Relaxed point defects in SCa (P63/mmc)

Each is one defect in a periodic cell, named by the atoms that it adds and removes. Nearby atoms may have rearranged, and its site needn't be the most stable one. Unless it was free, the lattice is the bulk crystal's, which may come from another functional.

One interstitial Ca atom (Ca109S108, charge +2), loosely relaxed in r2SCAN:
217
Lattice="12.0451 0 0 6.0226 10.4314 0 0 0 39.8135" pbc="T T T"
Ca 4.019 2.32 1.602
Ca 8.026 2.318 1.584
Ca 12.052 2.318 1.584
Ca 6.02 5.792 1.584
Ca 10.038 5.795 1.58
Ca 14.061 5.791 1.583
Ca 8.033 9.278 1.584
Ca 12.046 9.281 1.583
Ca 16.064 9.274 1.569
S 2.022 1.167 3.32
S 6.012 1.167 3.323
S 10.04 1.158 3.262
S 4.017 4.623 3.323
S 8.02 4.631 3.274
S 12.058 4.631 3.275
S 6.023 8.116 3.262
S 10.039 8.127 3.275
S 14.057 8.116 3.26
Ca 10.039 3.486 4.847
Ca 8.037 6.952 4.848
Ca 12.044 6.955 4.847
Ca 6.043 3.49 4.897
Ca 14.04 3.488 4.899
Ca 16.063 6.988 4.853
Ca 10.04 10.416 4.9
Ca 14.083 10.418 4.854
Ca 18.046 10.419 4.854
S 12.009 2.332 6.55
S 10.04 5.798 6.537
S 8.07 2.332 6.551
S 6.054 5.823 6.552
S 14.024 5.823 6.552
S 8.024 9.235 6.55
S 12.055 9.235 6.553
S 16.062 9.273 6.594
S 4.018 2.319 6.881
Ca 1.746 1.011 8.094
Ca 6.292 1.011 8.089
Ca 4.017 4.943 8.088
Ca 10.042 1.172 8.216
Ca 8.093 4.674 8.194
Ca 11.988 4.67 8.195
Ca 10.038 8.05 8.196
Ca 6.036 8.111 8.216
Ca 14.043 8.11 8.217
Ca 4.021 2.322 9.709
S 10.041 3.478 9.948
S 8.031 6.957 9.95
S 12.046 6.955 9.948
S 6.185 3.567 9.976
S 13.897 3.562 9.974
S 16.063 6.992 9.954
S 10.032 10.256 9.976
S 14.087 10.415 9.954
S 18.037 10.415 9.955
Ca 10.041 1.172 11.704
Ca 8.096 4.674 11.729
Ca 11.987 4.672 11.728
Ca 10.04 8.047 11.727
Ca 6.035 8.111 11.704
Ca 14.044 8.11 11.702
Ca 1.835 1.059 11.796
Ca 6.203 1.059 11.798
Ca 4.019 4.843 11.799
S 4.017 2.32 13.078
S 8.061 2.328 13.341
S 12.019 2.327 13.342
S 6.047 5.817 13.34
S 14.032 5.818 13.339
S 8.025 9.244 13.341
S 12.054 9.244 13.34
S 16.062 9.274 13.308
S 10.04 5.799 13.371
Ca 6.03 3.482 14.998
Ca 14.052 3.483 14.996
Ca 16.063 6.981 15.038
Ca 10.041 10.429 14.996
Ca 14.076 10.421 15.038
Ca 18.052 10.422 15.038
Ca 10.04 3.479 15.051
Ca 8.032 6.957 15.052
Ca 12.05 6.958 15.052
S 2.019 1.166 16.586
S 6.015 1.165 16.585
S 10.04 1.157 16.633
S 4.017 4.628 16.585
S 8.02 4.631 16.619
S 12.057 4.632 16.62
S 6.02 8.116 16.634
S 10.04 8.127 16.619
S 14.058 8.117 16.634
Ca 4.017 2.321 18.296
Ca 8.025 2.32 18.31
Ca 12.052 2.32 18.31
Ca 6.021 5.792 18.31
Ca 10.038 5.797 18.311
Ca 14.059 5.792 18.31
Ca 8.035 9.279 18.309
Ca 12.045 9.28 18.311
Ca 16.062 9.275 18.324
S 0.004 0.003 19.91
S 4.015 0.006 19.906
S 8.028 0.004 19.911
S 2.012 3.476 19.907
S 6.019 3.476 19.908
S 10.038 3.477 19.907
S 4.016 6.951 19.911
S 8.03 6.955 19.907
S 12.046 6.955 19.907
Ca 2.008 1.161 21.59
Ca 6.022 1.16 21.591
Ca 10.04 1.162 21.591
Ca 4.014 4.637 21.591
Ca 8.031 4.638 21.589
Ca 12.046 4.636 21.588
Ca 6.025 8.115 21.591
Ca 10.038 8.116 21.588
Ca 14.052 8.114 21.591
S 4.014 2.318 23.205
S 8.03 2.319 23.203
S 12.046 2.319 23.204
S 6.022 5.795 23.203
S 10.039 5.796 23.2
S 14.051 5.795 23.203
S 8.031 9.273 23.204
S 12.044 9.272 23.202
S 16.06 9.273 23.202
Ca -0.001 0 24.869
Ca 8.028 -0.001 24.867
Ca 6.023 3.478 24.868
Ca 10.037 3.48 24.866
Ca 14.052 3.48 24.868
Ca 8.032 6.953 24.866
Ca 12.044 6.954 24.867
Ca 16.058 6.954 24.867
Ca 10.039 10.43 24.868
S 2.007 1.159 26.494
S 6.022 1.159 26.495
S 10.035 1.161 26.495
S 4.014 4.636 26.495
S 8.03 4.636 26.496
S 12.043 4.636 26.497
S 6.023 8.111 26.495
S 10.036 8.112 26.497
S 14.05 8.112 26.497
Ca 4.014 2.317 28.143
Ca 8.027 2.318 28.145
Ca 12.046 2.315 28.144
Ca 6.021 5.793 28.145
Ca 10.035 5.794 28.147
Ca 14.053 5.793 28.144
Ca 8.028 9.274 28.144
Ca 12.043 9.274 28.145
Ca 16.061 9.272 28.142
S 4.012 0 29.855
S 2.007 3.474 29.855
S 6.018 3.475 29.855
S 10.037 3.472 29.855
S 8.025 6.955 29.855
S 12.046 6.954 29.855
S 16.058 6.954 29.855
S 14.053 10.428 29.855
S 18.065 10.429 29.855
Ca 4.014 2.316 31.561
Ca 8.028 2.317 31.559
Ca 12.046 2.315 31.559
Ca 6.021 5.793 31.56
Ca 10.035 5.794 31.556
Ca 14.054 5.792 31.559
Ca 8.029 9.273 31.56
Ca 12.043 9.274 31.559
Ca 16.061 9.272 31.562
S 2.007 1.158 33.216
S 6.023 1.158 33.215
S 10.036 1.16 33.215
S 4.015 4.635 33.215
S 8.031 4.635 33.214
S 12.043 4.635 33.213
S 6.023 8.11 33.215
S 10.037 8.11 33.213
S 14.05 8.111 33.213
Ca 0 -0.001 34.837
Ca 6.024 3.477 34.837
Ca 10.038 3.479 34.84
Ca 14.052 3.479 34.836
Ca 4.014 6.953 34.838
Ca 8.032 6.951 34.839
Ca 12.045 6.953 34.838
Ca 10.04 10.429 34.836
Ca 14.052 10.429 34.838
S 4.015 2.317 36.507
S 8.03 2.317 36.51
S 12.047 2.318 36.508
S 6.023 5.794 36.509
S 10.039 5.795 36.512
S 14.052 5.793 36.51
S 8.032 9.272 36.508
S 12.044 9.27 36.51
S 16.061 9.271 36.511
Ca 2.009 1.159 38.117
Ca 6.022 1.158 38.118
Ca 10.041 1.161 38.116
Ca 4.015 4.635 38.118
Ca 8.033 4.637 38.118
Ca 12.047 4.635 38.12
Ca 6.027 8.114 38.116
Ca 10.038 8.114 38.121
Ca 14.052 8.113 38.117
S 0.005 0.003 39.802
S 4.015 0.006 39.807
S 8.029 0.003 39.8
S 2.013 3.473 39.807
S 6.02 3.475 39.806
S 10.038 3.475 39.806
S 4.017 6.951 39.801
S 8.029 6.955 39.805
S 12.047 6.955 39.806

One interstitial Ca atom (Ca109S108, charge +1, atomic moments summing to 0.3 μB), loosely relaxed in r2SCAN:
217
Lattice="12.0451 0 0 6.0226 10.4314 0 0 0 39.8135" pbc="T T T"
Ca 4.017 2.318 1.621
Ca 8.026 2.32 1.602
Ca 12.052 2.318 1.603
Ca 6.023 5.789 1.602
Ca 10.038 5.794 1.598
Ca 14.057 5.789 1.602
Ca 8.034 9.278 1.604
Ca 12.043 9.279 1.603
Ca 16.065 9.274 1.586
S 2.021 1.169 3.312
S 6.015 1.168 3.313
S 10.039 1.159 3.257
S 4.017 4.628 3.311
S 8.023 4.632 3.269
S 12.056 4.632 3.267
S 6.022 8.115 3.256
S 10.039 8.125 3.268
S 14.058 8.117 3.253
Ca 6.04 3.488 4.91
Ca 10.04 3.486 4.86
Ca 14.043 3.488 4.913
Ca 8.038 6.951 4.86
Ca 12.045 6.952 4.859
Ca 16.062 6.984 4.869
Ca 10.042 10.417 4.91
Ca 14.081 10.416 4.866
Ca 18.046 10.418 4.864
S 8.071 2.332 6.546
S 12.01 2.33 6.545
S 6.056 5.824 6.548
S 10.042 5.798 6.532
S 8.024 9.236 6.548
S 14.024 5.822 6.551
S 12.053 9.235 6.552
S 16.064 9.275 6.591
S 4.019 2.322 6.86
Ca 1.746 1.01 8.095
Ca 6.293 1.013 8.093
Ca 4.022 4.946 8.098
Ca 10.041 1.176 8.215
Ca 8.094 4.674 8.194
Ca 11.987 4.668 8.195
Ca 10.037 8.047 8.196
Ca 6.037 8.11 8.215
Ca 14.045 8.11 8.214
Ca 4.02 2.324 9.686
S 10.041 3.48 9.951
S 6.186 3.571 9.974
S 13.898 3.566 9.979
S 8.035 6.958 9.951
S 12.047 6.956 9.952
S 16.061 6.999 9.957
S 10.038 10.258 9.98
S 14.089 10.412 9.956
S 18.035 10.413 9.955
Ca 10.042 1.173 11.696
Ca 8.095 4.674 11.72
Ca 11.984 4.669 11.72
Ca 10.037 8.042 11.721
Ca 6.036 8.109 11.697
Ca 14.046 8.109 11.698
Ca 1.834 1.06 11.785
Ca 6.2 1.061 11.786
Ca 4.017 4.837 11.781
S 4.017 2.318 13.092
S 8.06 2.327 13.343
S 12.019 2.326 13.346
S 6.045 5.816 13.342
S 14.031 5.816 13.34
S 8.025 9.246 13.346
S 12.053 9.244 13.341
S 16.063 9.274 13.314
S 10.041 5.797 13.376
Ca 6.028 3.481 14.98
Ca 10.039 3.479 15.034
Ca 14.054 3.483 14.979
Ca 8.032 6.953 15.033
Ca 12.05 6.956 15.035
Ca 16.06 6.974 15.019
Ca 10.043 10.429 14.98
Ca 14.072 10.42 15.021
Ca 18.052 10.422 15.023
S 2.019 1.167 16.591
S 6.016 1.167 16.593
S 10.038 1.156 16.637
S 4.018 4.628 16.594
S 8.021 4.632 16.626
S 12.056 4.631 16.626
S 6.02 8.116 16.636
S 10.037 8.126 16.626
S 14.06 8.118 16.639
Ca 4.016 2.319 18.279
Ca 8.026 2.32 18.294
Ca 12.053 2.317 18.292
Ca 6.021 5.792 18.293
Ca 10.038 5.796 18.295
Ca 14.057 5.791 18.292
Ca 8.033 9.279 18.292
Ca 12.043 9.278 18.291
Ca 16.064 9.274 18.308
S 0.005 0.004 19.917
S 4.016 0.006 19.913
S 8.026 0.003 19.916
S 2.013 3.477 19.913
S 6.018 3.475 19.912
S 10.039 3.477 19.913
S 4.015 6.95 19.917
S 8.03 6.957 19.913
S 12.047 6.956 19.913
Ca 2.008 1.159 21.578
Ca 6.022 1.161 21.579
Ca 10.039 1.16 21.575
Ca 4.016 4.636 21.579
Ca 8.03 4.636 21.572
Ca 12.045 4.637 21.574
Ca 6.024 8.115 21.575
Ca 10.038 8.114 21.574
Ca 14.053 8.114 21.576
S 4.013 2.318 23.209
S 8.033 2.32 23.208
S 12.044 2.32 23.208
S 6.025 5.798 23.208
S 10.036 5.795 23.207
S 14.051 5.795 23.206
S 8.03 9.271 23.208
S 12.044 9.271 23.206
S 16.06 9.273 23.208
Ca 0.001 0.001 24.86
Ca 4.016 -0.001 24.859
Ca 8.026 -0.001 24.859
Ca 6.021 3.477 24.857
Ca 10.038 3.479 24.863
Ca 14.052 3.48 24.859
Ca 4.012 6.952 24.858
Ca 8.031 6.954 24.863
Ca 12.045 6.954 24.86
S 2.008 1.16 26.5
S 6.021 1.161 26.5
S 10.035 1.156 26.496
S 4.016 4.635 26.501
S 8.025 4.634 26.498
S 12.047 4.637 26.501
S 6.018 8.113 26.497
S 10.038 8.114 26.5
S 14.054 8.113 26.5
Ca 4.014 2.318 28.148
Ca 8.033 2.316 28.144
Ca 12.04 2.315 28.142
Ca 6.022 5.798 28.145
Ca 10.033 5.793 28.14
Ca 14.053 5.794 28.145
Ca 8.025 9.27 28.142
Ca 12.045 9.273 28.145
Ca 16.061 9.274 28.146
S 0.001 0.001 29.855
S 8.029 -0.001 29.855
S 6.025 3.477 29.855
S 10.037 3.479 29.854
S 14.045 3.474 29.855
S 12.039 6.95 29.854
S 8.033 6.952 29.855
S 16.058 6.954 29.854
S 10.032 10.426 29.856
Ca 4.014 2.318 31.562
Ca 8.034 2.316 31.566
Ca 12.04 2.315 31.568
Ca 6.022 5.798 31.565
Ca 10.035 5.792 31.571
Ca 14.053 5.795 31.565
Ca 8.025 9.269 31.568
Ca 12.047 9.272 31.565
Ca 16.062 9.273 31.564
S 2.009 1.16 33.209
S 6.021 1.16 33.208
S 10.036 1.155 33.215
S 4.015 4.634 33.209
S 8.024 4.634 33.211
S 12.049 4.636 33.21
S 6.018 8.112 33.215
S 10.038 8.115 33.209
S 14.054 8.113 33.212
Ca 10.038 3.48 34.845
Ca 8.034 6.953 34.847
Ca 12.043 6.953 34.849
Ca 0.003 0.001 34.851
Ca 4.017 -0.001 34.852
Ca 8.025 0 34.852
Ca 2.009 3.478 34.852
Ca 6.021 3.476 34.854
Ca 4.013 6.95 34.853
S 4.014 2.318 36.505
S 8.035 2.321 36.504
S 12.043 2.322 36.503
S 6.027 5.797 36.504
S 10.037 5.794 36.506
S 14.049 5.796 36.504
S 8.032 9.269 36.504
S 12.045 9.269 36.505
S 16.06 9.273 36.502
Ca 2.007 1.158 38.131
Ca 6.024 1.159 38.132
Ca 10.041 1.158 38.136
Ca 4.016 4.638 38.132
Ca 8.031 4.637 38.14
Ca 12.047 4.637 38.139
Ca 6.023 8.115 38.136
Ca 10.039 8.113 38.137
Ca 14.054 8.112 38.136
S 0.008 0.004 39.796
S 4.015 0.007 39.799
S 8.026 0.004 39.796
S 2.014 3.473 39.799
S 6.016 3.474 39.799
S 10.04 3.476 39.798
S 4.017 6.95 39.798
S 8.03 6.958 39.798
S 12.046 6.956 39.8

S in place of one Ca atom (Ca107S109, charge +2), loosely relaxed in r2SCAN:
216
Lattice="12.0451 0 0 6.0226 10.4314 0 0 0 39.8135" pbc="T T T"
S 12.035 0.011 0.037
S 2.015 3.465 0.033
S 10.018 3.457 0.049
S 8.026 6.944 0.003
S 12.036 6.958 0.013
S 3.981 0.021 0.063
S 8.052 0.025 0.071
Ca 7.913 2.393 1.533
Ca 4.083 2.368 1.562
Ca 12.057 2.358 1.572
Ca 6.017 5.821 1.62
Ca 10.035 5.807 1.63
Ca 14.041 5.81 1.624
Ca 7.993 9.212 1.633
Ca 16.088 9.188 1.613
Ca 12.038 9.271 1.638
S 6.025 1.171 3.295
S 4.004 4.612 3.279
S 8.031 4.606 3.285
S 12.041 4.609 3.316
S 6.012 8.119 3.289
S 10.03 8.123 3.303
S 14.056 8.13 3.304
S 1.69 1.031 3.543
S 10.379 0.993 3.583
S 11.957 0.317 4.891
Ca 2.056 3.543 4.938
Ca 9.984 3.572 4.949
Ca 4.045 6.981 4.929
Ca 7.998 7.006 4.947
Ca 12.041 6.965 4.941
Ca 6.016 3.484 4.954
Ca 10.04 10.396 4.996
Ca 14.012 10.398 4.995
S 12.037 1.95 6.287
S 16.167 9.376 6.476
S 3.997 2.319 6.571
S 8.052 2.317 6.563
S 6.022 5.798 6.575
S 10.059 5.783 6.592
S 14.04 5.796 6.585
S 8.031 9.296 6.579
S 12.059 9.271 6.61
Ca 6.046 8.13 8.231
Ca 2.064 1.095 8.277
Ca 9.993 1.12 8.287
Ca 6.021 1.179 8.267
Ca 4.02 4.643 8.251
Ca 8.025 4.646 8.257
Ca 10.022 8.127 8.267
Ca 14.059 8.123 8.276
Ca 12.048 4.802 8.352
S 4.029 0 9.945
S 8.033 -0.001 9.929
S 12.049 0.016 9.915
S 6.025 3.484 9.932
S 10.08 3.474 9.884
S 14.019 3.472 9.881
S 8.038 6.966 9.931
S 16.062 6.975 9.91
S 12.059 7.006 9.962
Ca 2.004 1.162 11.703
Ca 6.024 1.166 11.705
Ca 10.052 1.16 11.705
Ca 4.016 4.644 11.685
Ca 8.034 4.647 11.688
Ca 12.05 4.635 11.727
Ca 6.025 8.123 11.686
Ca 10.033 8.124 11.717
Ca 14.071 8.127 11.721
S 4.011 2.328 13.292
S 8.039 2.326 13.29
S 12.047 2.325 13.304
S 6.022 5.8 13.287
S 10.039 5.793 13.298
S 14.056 5.795 13.295
S 8.025 9.278 13.303
S 12.049 9.279 13.306
S 16.069 9.278 13.305
Ca 0.002 0.003 14.994
Ca 4.016 0.006 14.989
Ca 8.031 0.006 14.992
Ca 2.014 3.482 14.996
Ca 6.023 3.484 14.983
Ca 10.035 3.482 14.998
Ca 4.019 6.953 14.988
Ca 8.029 6.954 14.987
Ca 12.047 6.959 14.991
S 2.008 1.161 16.602
S 6.022 1.164 16.599
S 10.038 1.161 16.603
S 4.019 4.638 16.603
S 8.026 4.638 16.601
S 12.046 4.64 16.602
S 6.023 8.114 16.601
S 10.036 8.115 16.598
S 14.054 8.113 16.6
Ca 4.014 2.319 18.277
Ca 8.029 2.32 18.276
Ca 12.045 2.319 18.278
Ca 6.022 5.797 18.279
Ca 10.035 5.796 18.275
Ca 14.055 5.795 18.277
Ca 8.031 9.273 18.277
Ca 12.045 9.275 18.275
Ca 16.059 9.274 18.277
S -0.001 -0.001 19.899
S 4.014 0.001 19.9
S 8.029 0.001 19.9
S 6.021 3.476 19.901
S 10.036 3.478 19.9
S 14.051 3.477 19.9
S 8.029 6.955 19.901
S 12.044 6.953 19.897
S 16.059 6.955 19.901
Ca 2.005 1.159 21.56
Ca 6.021 1.157 21.562
Ca 10.038 1.159 21.562
Ca 4.013 4.637 21.56
Ca 8.03 4.636 21.561
Ca 12.044 4.636 21.561
Ca 6.022 8.114 21.561
Ca 10.037 8.113 21.56
Ca 14.05 8.113 21.56
S 4.013 2.317 23.196
S 8.028 2.317 23.198
S 12.045 2.318 23.199
S 6.021 5.795 23.197
S 10.037 5.796 23.196
S 14.051 5.795 23.197
S 8.029 9.272 23.196
S 12.044 9.27 23.196
S 16.058 9.271 23.197
Ca 2.008 3.478 24.845
Ca 6.02 3.477 24.845
Ca 10.036 3.479 24.844
Ca 4.013 6.952 24.845
Ca 8.03 6.953 24.844
Ca 12.044 6.954 24.845
Ca 6.021 10.43 24.846
Ca 10.038 10.43 24.844
Ca 14.049 10.43 24.845
S 2.008 1.159 26.495
S 6.02 1.16 26.496
S 10.035 1.159 26.494
S 4.014 4.635 26.496
S 8.028 4.635 26.496
S 12.044 4.635 26.496
S 6.021 8.111 26.495
S 10.036 8.113 26.497
S 14.052 8.112 26.497
Ca 4.014 2.319 28.13
Ca 8.027 2.317 28.13
Ca 12.043 2.316 28.128
Ca 6.02 5.794 28.129
Ca 10.035 5.793 28.129
Ca 14.052 5.793 28.129
Ca 8.025 9.273 28.128
Ca 12.044 9.274 28.129
Ca 16.06 9.273 28.128
S 4.008 0 29.864
S 8.03 0 29.866
S 12.041 0.001 29.864
S 6.02 3.478 29.867
S 10.034 3.476 29.865
S 14.048 3.477 29.864
S 8.025 6.955 29.864
S 12.043 6.954 29.865
S 16.056 6.956 29.865
Ca 10.032 5.797 31.55
Ca 12.041 9.278 31.549
Ca 4.011 2.322 31.551
Ca 8.026 2.321 31.552
Ca 12.042 2.319 31.551
Ca 6.018 5.798 31.553
Ca 14.051 5.796 31.551
Ca 8.022 9.276 31.551
Ca 16.06 9.276 31.552
S 2.002 1.163 33.232
S 6.016 1.162 33.231
S 10.032 1.163 33.232
S 4.008 4.638 33.233
S 8.026 4.639 33.232
S 12.038 4.641 33.228
S 6.017 8.117 33.233
S 10.033 8.118 33.229
S 14.046 8.118 33.229
Ca 4.008 0.002 34.836
Ca 8.025 0.004 34.837
Ca 12.039 0.006 34.839
Ca 6.017 3.48 34.835
Ca 10.035 3.481 34.838
Ca 14.042 3.482 34.837
Ca 8.027 6.962 34.833
Ca 12.039 6.96 34.834
Ca 16.052 6.961 34.835
S 4.005 2.316 36.531
S 8.023 2.318 36.537
S 12.037 2.324 36.541
S 6.018 5.802 36.521
S 10.035 5.802 36.532
S 14.036 5.803 36.531
S 8.024 9.277 36.533
S 12.037 9.277 36.541
S 16.05 9.278 36.536
Ca 1.998 1.154 38.131
Ca 6.013 1.151 38.119
Ca 10.033 1.158 38.136
Ca 12.036 4.646 38.13
Ca 3.999 4.652 38.095
Ca 8.033 4.653 38.103
Ca 6.018 8.118 38.124
Ca 10.029 8.121 38.139
Ca 14.044 8.121 38.138
S 6 3.507 39.78
S 4.005 6.939 39.807

S in place of one Ca atom (Ca107S109, charge -2), relaxed in r2SCAN:
216
Lattice="12.0451 0 0 6.0226 10.4314 0 0 0 39.8135" pbc="T T T"
Ca 8.032 2.3 1.635
Ca 6.016 5.792 1.639
Ca 10.049 5.794 1.638
Ca 16.069 9.264 1.649
Ca 4.02 2.31 1.661
Ca 12.053 2.309 1.655
Ca 14.06 5.786 1.654
Ca 8.032 9.263 1.661
Ca 12.044 9.267 1.653
S 6.038 1.148 3.239
S 10.042 1.145 3.229
S 2.015 1.155 3.241
S 4.018 4.638 3.24
S 8.04 4.621 3.215
S 12.064 4.636 3.233
S 6.013 8.1 3.234
S 10.055 8.102 3.23
S 14.065 8.106 3.247
Ca 6.033 3.485 4.925
Ca 10.075 3.473 4.918
Ca 8.035 6.917 4.916
Ca 12.049 6.941 4.936
Ca 14.077 10.426 4.927
Ca 0.041 0.013 4.991
Ca 3.981 0.012 4.997
Ca 2.022 3.424 5.006
Ca 4.029 6.94 4.955
S 8.023 9.151 6.419
S 8.095 2.333 6.526
S 12.003 2.347 6.499
S 4.104 2.354 6.503
S 12.077 9.267 6.513
S 6.023 5.787 6.578
S 10.057 5.771 6.556
S 14.057 5.793 6.57
S 16.066 9.261 6.568
Ca 6.1 1.265 8.095
Ca 10.146 1.168 8.213
Ca 12.084 4.545 8.233
Ca 3.982 4.564 8.233
Ca 8.046 4.632 8.215
Ca 9.99 8.125 8.158
Ca 14.044 8.115 8.234
Ca 6.099 8.179 8.226
S 8.841 10.118 9.74
S 12.03 6.892 9.931
S 16.053 6.959 9.946
S 10.935 10.142 9.923
S 8.06 0.023 9.951
S 6.027 3.476 9.963
S 10.027 3.462 9.975
S 7.973 6.823 9.96
S 14.047 3.642 10.06
S 17.86 10.36 10.061
Ca 1.802 1.323 11.535
Ca 14.016 8.132 11.628
Ca 9.957 8.168 11.593
Ca 9.998 1.162 11.684
Ca 6.124 1.268 11.736
Ca 8.028 4.645 11.66
Ca 3.992 4.682 11.653
Ca 12.025 4.695 11.655
Ca 5.995 8.121 11.653
S 3.991 2.332 13.311
S 10.013 5.841 13.349
S 8.041 2.361 13.4
S 11.985 2.37 13.377
S 6.008 5.81 13.361
S 14.034 5.841 13.372
S 7.991 9.309 13.362
S 12.036 9.299 13.37
S 16.02 9.278 13.374
Ca 3.981 0.024 14.92
Ca 12.025 0.023 14.942
Ca 14.038 3.5 14.936
Ca 8.009 6.998 14.945
Ca 8.01 0.008 14.972
Ca 5.988 3.502 14.958
Ca 10.022 3.529 14.977
Ca 12.024 6.994 14.953
Ca 16.041 6.978 14.961
S 1.991 1.188 16.64
S 6.002 1.183 16.645
S 3.998 4.654 16.646
S 12.035 4.663 16.649
S 10.02 8.142 16.649
S 10.022 1.185 16.652
S 8.008 4.666 16.65
S 6.004 8.139 16.653
S 14.039 8.137 16.664
Ca 3.998 2.337 18.246
Ca 8.014 2.341 18.249
Ca 12.033 2.339 18.247
Ca 6.006 5.819 18.248
Ca 10.023 5.822 18.247
Ca 14.04 5.815 18.248
Ca 8.015 9.297 18.245
Ca 12.026 9.295 18.25
Ca 16.049 9.296 18.253
S 4.002 0.022 19.933
S 8.018 0.019 19.932
S 12.035 0.021 19.933
S 6.008 3.499 19.93
S 10.028 3.5 19.928
S 14.042 3.498 19.932
S 8.017 6.973 19.93
S 12.036 6.972 19.933
S 16.048 6.971 19.934
Ca 1.996 1.176 21.544
Ca 6.015 1.177 21.543
Ca 10.026 1.179 21.541
Ca 4.005 4.652 21.548
Ca 8.021 4.65 21.542
Ca 12.033 4.651 21.546
Ca 6.012 8.132 21.544
Ca 10.027 8.129 21.542
Ca 14.042 8.131 21.547
S 4.006 2.329 23.215
S 8.022 2.332 23.217
S 12.036 2.33 23.216
S 6.018 5.811 23.214
S 10.027 5.811 23.215
S 14.043 5.809 23.215
S 8.022 9.286 23.216
S 12.034 9.288 23.213
S 16.053 9.29 23.215
Ca 4.008 0.012 24.845
Ca 8.019 0.01 24.843
Ca 12.038 0.012 24.845
Ca 6.012 3.491 24.84
Ca 10.03 3.491 24.842
Ca 14.045 3.49 24.841
Ca 8.021 6.966 24.846
Ca 12.036 6.968 24.841
Ca 16.052 6.965 24.839
S 2 1.171 26.499
S 6.015 1.173 26.5
S 10.027 1.171 26.498
S 4.007 4.647 26.5
S 8.02 4.643 26.498
S 12.038 4.648 26.5
S 6.011 8.123 26.499
S 10.031 8.123 26.501
S 14.046 8.121 26.5
Ca 4.005 2.327 28.139
Ca 8.023 2.327 28.141
Ca 12.036 2.325 28.137
Ca 6.017 5.804 28.138
Ca 10.025 5.801 28.138
Ca 14.046 5.802 28.141
Ca 8.019 9.281 28.134
Ca 12.038 9.283 28.137
Ca 16.053 9.283 28.138
S 4.002 0.001 29.846
S 8.022 0.003 29.846
S 12.039 0.004 29.846
S 6.012 3.482 29.847
S 10.032 3.482 29.847
S 14.041 3.48 29.848
S 8.022 6.964 29.848
S 12.033 6.959 29.847
S 16.053 6.961 29.847
Ca 4.007 2.319 31.569
Ca 8.023 2.32 31.568
Ca 12.035 2.316 31.572
Ca 6.016 5.797 31.571
Ca 10.026 5.795 31.572
Ca 14.045 5.797 31.569
Ca 8.018 9.277 31.576
Ca 12.038 9.278 31.572
Ca 16.053 9.279 31.571
S 2.003 1.165 33.195
S 6.017 1.165 33.195
S 10.028 1.163 33.2
S 4.009 4.636 33.194
S 8.022 4.634 33.196
S 12.039 4.637 33.192
S 6.012 8.112 33.196
S 10.033 8.113 33.192
S 14.047 8.114 33.193
Ca -0.001 0 34.864
Ca 6.015 3.478 34.872
Ca 10.032 3.482 34.869
Ca 14.047 3.478 34.869
Ca 8.026 6.953 34.864
Ca 12.038 6.953 34.867
Ca 16.053 6.95 34.87
Ca 10.031 10.43 34.864
Ca 14.042 10.429 34.867
S 4.009 2.313 36.482
S 8.029 2.315 36.479
S 12.041 2.315 36.481
S 6.023 5.797 36.482
S 10.032 5.797 36.483
S 14.046 5.791 36.479
S 8.029 9.269 36.482
S 12.036 9.272 36.48
S 16.059 9.275 36.476
Ca 2.003 1.153 38.17
Ca 6.022 1.153 38.166
Ca 10.038 1.154 38.168
Ca 4.012 4.634 38.16
Ca 8.03 4.629 38.167
Ca 12.043 4.632 38.164
Ca 6.019 8.113 38.166
Ca 10.037 8.11 38.171
Ca 14.05 8.109 38.154
S 2.011 3.473 39.765
S 6.017 3.472 39.762
S 10.044 3.471 39.764
S 8.028 6.951 39.761
S 12.055 6.952 39.76
S 16.054 6.952 39.757
S 6.025 10.426 39.767
S 10.037 10.429 39.767
S 14.054 10.416 39.76
